Relaxed point defects in MgSiO3 (Pbca)

Each is one defect in a periodic cell, named by the atoms that it adds and removes. Nearby atoms may have rearranged, and its site needn't be the most stable one. Unless it was free, the lattice is the bulk crystal's, which may come from another functional.

One O vacancy (Mg32O95Si32), relaxed in r2SCAN:
159
Lattice="-5.1747 0 8.8115 5.1747 0 8.8115 0 18.2383 0" pbc="T T T"
Mg 0.713 2.263 1.326
O 0.171 12.462 1.405
Si 0.258 14.072 1.389
O 0.546 17.275 1.692
O 0.86 5.522 1.968
O -0.866 14.649 2.451
O -0.549 8.158 2.704
Si 1.556 17.738 2.948
O 1.566 1.124 2.959
O -0.19 3.325 2.976
Si -0.262 4.937 3.026
Si 1.039 8.63 2.977
O 1.03 10.251 3.001
Mg -0.701 11.381 3.046
O 0.975 17.016 4.24
Mg -1.842 6.871 4.3
O 1.61 7.882 4.259
Mg -0.737 15.984 4.289
Mg 0.678 2.138 4.417
O 0.216 12.565 4.379
O -2.375 14.795 4.423
O -1.018 1.191 4.519
O -0.212 5.644 4.452
Mg 1.849 11.364 4.519
O 2.148 3.4 4.585
O -1.611 10.355 4.561
Si -1.56 0.469 5.828
Si -2.784 4.163 5.792
O -2.745 5.776 5.819
Mg 0.7 6.876 5.78
O -1.026 7.989 5.811
Si -1.034 9.608 5.841
Si 0.259 13.283 5.797
O 0.172 14.894 5.806
Mg -3.292 15.975 5.759
Mg 1.886 15.976 5.761
O -1.56 17.09 5.814
O 2.395 5.773 5.86
Si 2.128 4.168 6.004
O -3.139 0.953 6.099
O 2.029 0.954 6.124
O 0.553 10.083 6.116
O -3.454 12.711 6.353
O 1.722 12.71 6.355
O -1.532 3.598 6.715
O 3.42 3.586 6.909
O -0.866 12.712 6.858
O -0.536 0.958 7.068
O -2.035 10.078 7.105
O 3.144 10.087 7.105
Si -0.034 4.179 7.32
Si -4.13 0.493 7.374
Si 1.038 0.468 7.383
O -0.146 5.804 7.404
O -3.609 7.978 7.405
O 1.567 7.999 7.413
Si -3.62 9.599 7.379
Si 1.556 9.616 7.381
Si -2.33 13.282 7.416
Si 2.847 13.284 7.416
O -2.42 14.893 7.402
O 2.758 14.895 7.399
Mg -0.704 15.967 7.449
O -4.145 17.11 7.404
O 1.024 17.089 7.401
Mg -1.875 6.835 7.458
Mg 3.29 6.859 7.46
O -3.53 1.257 8.634
O 1.617 1.211 8.664
Mg -1.803 2.297 8.67
Mg 3.323 2.264 8.697
O -0.129 3.433 8.747
O -4.198 10.346 8.659
O 0.977 10.36 8.66
Mg -0.742 11.364 8.702
Mg 4.435 11.362 8.697
O 4.969 3.451 8.84
O -2.803 5.667 8.8
O 2.378 5.688 8.81
O -2.374 12.564 8.833
O 2.804 12.567 8.835
O -4.96 14.793 8.784
O 0.21 14.788 8.786
Mg -4.435 6.869 8.919
Mg 0.742 6.886 8.925
Mg -3.325 15.99 8.916
Mg 1.848 15.981 8.922
O -0.978 7.89 8.967
O 4.207 7.892 8.969
O -1.613 17.018 8.95
O 3.558 17.006 8.952
O 4.151 1.135 10.205
O -1.029 1.152 10.204
Mg 0.695 2.267 10.162
O 2.409 3.347 10.221
O -2.741 3.352 10.244
Si -2.849 4.964 10.222
Si 2.326 4.959 10.22
O -1.56 10.254 10.224
O 3.619 10.255 10.223
Mg -3.29 11.378 10.171
Mg 1.886 11.383 10.173
O 0.169 12.462 10.221
Si 0.256 14.071 10.204
Si -1.037 17.771 10.228
Si 4.132 17.754 10.231
Si -1.549 8.633 10.251
Si 3.628 8.634 10.25
O -3.136 8.158 10.526
O 2.042 8.162 10.524
O 0.544 17.285 10.51
O 0.858 5.525 10.772
O -3.453 14.648 10.759
O 1.721 14.648 10.757
O -1.738 5.531 11.303
O 3.45 5.524 11.287
O -0.866 14.648 11.265
O -0.541 8.162 11.506
O -2.033 17.281 11.492
O 3.128 17.286 11.493
O 1.54 1.142 11.8
Mg 3.26 2.266 11.833
O -0.209 3.354 11.827
Si -0.261 4.967 11.841
Si 1.04 8.635 11.787
O 1.032 10.256 11.812
O -2.418 12.463 11.811
O 2.758 12.464 11.808
Si -2.33 14.073 11.821
Si 2.845 14.074 11.818
Si 1.543 17.759 11.773
Mg -1.927 2.306 11.913
Mg -0.702 11.378 11.859
O 1.618 7.889 13.068
Mg -0.74 15.994 13.097
O 0.972 17.015 13.057
O 2.354 3.452 13.176
Mg -1.871 6.832 13.151
O 0.214 12.567 13.191
O -2.375 14.8 13.235
Mg 0.735 2.258 13.333
O -0.21 5.677 13.258
Mg 1.848 11.367 13.33
O -0.997 1.261 13.379
O -1.611 10.347 13.372
Mg 0.71 6.854 14.584
O -1.03 7.981 14.634
Si 0.257 13.286 14.608
O 0.168 14.898 14.62
O -1.559 17.113 14.618
Si -1.555 0.496 14.658
Si -1.034 9.601 14.653
O 0.553 10.072 14.927
O 0.928 3.593 15.215
O -0.865 12.712 15.67
O -0.543 0.964 15.913
Si -0.258 4.162 16.227
O -0.173 5.774 16.215
Mg -0.701 15.977 16.258
